Relaxed surfaces of Pd7Te3 (C2/m)

Miller indices refer to the conventional cell with roughly a = 15.5 Å, b = 4.4 Å, c = 5.7 Å, beta = 109.0°. A slab's termination, or an adsorbate's site, needn't be the most stable one. Unless it was free, the lattice is the bulk crystal's, which may come from another functional.

A (001) slab (42 Pd and 18 Te atoms), relaxed in r2SCAN with the first 26 atoms held:
60
Lattice="8.0106 0 0 -2.3852 8.4106 0 0 0 30.2395" pbc="T T F"
Pd 5.179 1.469 11.672
Pd 3.987 5.674 11.672
Te 2.683 0.761 12.46
Te 1.491 4.966 12.46
Pd 0.188 0.053 13.248
Pd -1.005 4.259 13.248
Pd 4.26 3.48 13.594
Pd 3.067 7.685 13.594
Pd 1.52 2.703 13.824
Pd 0.328 6.908 13.824
Te 6.157 1.746 14.267
Te 4.964 5.951 14.267
Pd 3.578 1.015 15.12
Pd 2.385 5.22 15.12
Te 0.999 0.283 15.973
Te -0.193 4.489 15.973
Pd 4.443 3.532 16.415
Pd 3.251 7.737 16.415
Pd 1.703 2.755 16.645
Pd 0.511 6.96 16.645
Pd 6.968 1.976 16.992
Pd 5.776 6.181 16.992
Te 4.472 1.268 17.78
Te 3.28 5.474 17.78
Pd 1.977 0.561 18.568
Pd 0.784 4.766 18.568
Te 7.222 0.517 7.307
Te 1.795 5.607 7.409
Te 2.916 1.86 8.509
Pd 0.31 2.576 8.467
Pd 0.463 7.588 8.603
Pd 5.871 6.926 8.685
Pd 3.159 7.419 8.755
Pd 5.534 1.947 8.906
Pd 3.744 4.523 8.987
Te 6.351 4.4 9.549
Pd 0.983 4.951 9.787
Pd 1.253 0.611 10.291
Te 4.479 8.077 10.887
Pd 2.715 2.957 11.011
Pd 1.55 7.31 11.129
Pd -0.385 2.706 11.181
Pd -1.251 6.289 11.364
Pd 4.83 8.356 18.875
Pd 6.349 3.528 19.058
Pd 2.028 7.336 19.11
Pd 3.248 3.278 19.229
Te -0.9 6.568 19.352
Pd 4.71 5.624 19.949
Pd 4.98 1.283 20.452
Te -0.388 1.834 20.69
Pd 2.219 1.712 21.252
Pd 0.429 4.287 21.334
Pd 0.419 7.226 21.484
Pd 3.115 7.057 21.636
Pd 5.718 7.72 21.554
Te 3.048 4.374 21.73
Pd 5.654 3.659 21.773
Te 4.168 0.627 22.831
Te -1.259 5.718 22.933

A (001) slab (21 Pd and 9 Te atoms), relaxed in r2SCAN with the first 12 atoms held:
30
Lattice="4.3712 0 0 2.1856 7.7067 0 0 0 29.3868" pbc="T T F"
Pd 4.371 1.86 11.607
Te 2.186 6.886 12.46
Pd 2.186 3.379 12.902
Pd 2.186 0.531 13.133
Pd 4.371 5.384 13.479
Te 4.371 2.789 14.267
Pd 4.371 0.195 15.055
Pd 2.186 5.048 15.401
Pd 2.186 2.2 15.632
Te 4.371 6.4 16.074
Pd 4.371 3.719 16.927
Te 4.371 1.039 17.78
Te 2.186 4.631 7.284
Pd 2.186 1.823 7.757
Pd 4.371 6.44 7.957
Pd 4.371 3.509 8.3
Te 4.371 0.55 8.416
Pd 2.186 5.941 9.719
Pd 2.186 3.204 10.166
Pd 2.186 0.456 10.272
Te 4.371 4.476 10.896
Pd 2.186 5.322 18.223
Pd 2.186 2.437 18.427
Pd 4.371 7.358 18.907
Te 4.371 4.699 19.596
Pd 4.371 2.169 20.371
Pd 2.186 7.099 20.685
Pd 2.186 4.054 20.927
Te 2.186 0.905 21.406
Pd 4.371 5.868 21.813

A (20-1) slab (42 Pd and 18 Te atoms), relaxed in r2SCAN with the first 26 atoms held:
60
Lattice="8.2016 0 0 -2.3297 8.4262 0 0 0 29.8391" pbc="T T F"
Pd 5.737 1.586 11.714
Pd 4.572 5.799 11.714
Te 3.849 3.332 12.326
Te 2.685 7.545 12.326
Pd 3.127 0.864 12.939
Pd 1.962 5.078 12.939
Pd 6.21 3.985 13.489
Pd 5.045 8.198 13.489
Te 0.323 2.357 13.746
Te -0.842 6.57 13.746
Pd 5.306 1.467 14.685
Pd 4.141 5.68 14.685
Pd 2.787 3.038 14.92
Pd 1.622 7.251 14.92
Pd 1.432 0.396 15.154
Pd 0.268 4.609 15.154
Te 5.251 3.719 16.093
Te 4.086 7.932 16.093
Pd 7.566 2.092 16.35
Pd 6.401 6.305 16.35
Pd 3.612 0.999 16.9
Pd 2.447 5.212 16.9
Te 1.725 2.744 17.513
Te 0.56 6.957 17.513
Pd 1.002 0.277 18.125
Pd -0.163 4.49 18.125
Te 4.926 8.018 7.54
Te 0.87 7.051 7.66
Te 2.45 2.962 7.882
Pd 1.433 0.587 8.31
Pd 0.477 4.544 8.494
Pd 4.998 0.285 8.72
Pd 7.262 2.051 8.684
Pd 4.799 3.391 8.941
Pd 3.778 6.03 8.901
Pd -1.564 6.407 8.919
Pd 3.213 1.552 10.232
Pd 1.305 6.712 10.248
Te 6.801 4.172 10.34
Pd 2.401 4.172 10.355
Pd 4.866 8.164 10.383
Te -0.845 8.203 10.979
Pd 0.383 2.266 11.115
Pd 4.026 8.023 18.724
Te 5.254 2.086 18.86
Pd -0.457 2.125 19.456
Pd 2.008 6.117 19.484
Te 5.81 6.117 19.499
Pd 3.526 0.311 19.608
Pd 3.104 3.577 19.591
Pd 5.973 3.882 20.92
Pd 0.631 4.259 20.938
Pd -0.39 6.898 20.898
Pd 1.741 1.578 21.119
Pd 5.348 8.238 21.155
Pd 3.932 5.745 21.345
Pd 5.305 1.276 21.529
Te 1.959 7.327 21.957
Te 3.539 3.239 22.179
Te -0.517 2.271 22.299

A (310) slab (28 Pd and 12 Te atoms), relaxed in r2SCAN with the first 15 atoms held:
40
Lattice="5.6355 0 0 -2.543 9.7937 0 0 0 26.8214" pbc="T T F"
Pd -0.819 4.656 11.337
Pd 0.387 1.929 11.82
Te 3.172 1.852 11.752
Pd 0.163 8.88 12.201
Te 3.013 8.956 12.269
Pd 1.368 6.152 12.684
Pd -1.541 6.71 13.187
Te 0.275 3.941 13.634
Pd 3.092 3.941 13.634
Pd 2.091 1.172 14.081
Pd 4.817 1.73 14.584
Te 0.629 8.72 14.999
Pd -2.156 8.796 15.067
Pd 0.163 5.953 15.448
Te 3.013 6.03 15.516
Te 0.22 9.41 6.866
Pd 0.119 0.202 7.51
Te 2.946 5.257 8.164
Pd -1.129 7.578 8.207
Pd 2.472 1.758 8.306
Pd 1.734 7.76 8.257
Pd 0.014 4.953 8.616
Te 0.032 2.344 9.039
Pd 4.079 0.245 9.87
Pd -1.341 9.658 10.076
Pd 2.091 3.803 10.247
Te 0.301 6.976 10.377
Pd 3.108 6.639 10.509
Pd 1.076 2.775 16.119
Pd 3.689 3.633 16.284
Pd 3.561 0.856 16.779
Pd -0.485 8.325 17.344
Pd 2.364 7.861 17.543
Te 0.408 0.62 17.581
Pd 1.571 5.021 17.884
Pd -1.215 5.741 18.001
Pd -0.523 2.993 18.449
Pd 2.258 2.319 18.566
Te 0.645 7.017 19.29
Te 3.29 4.261 19.8
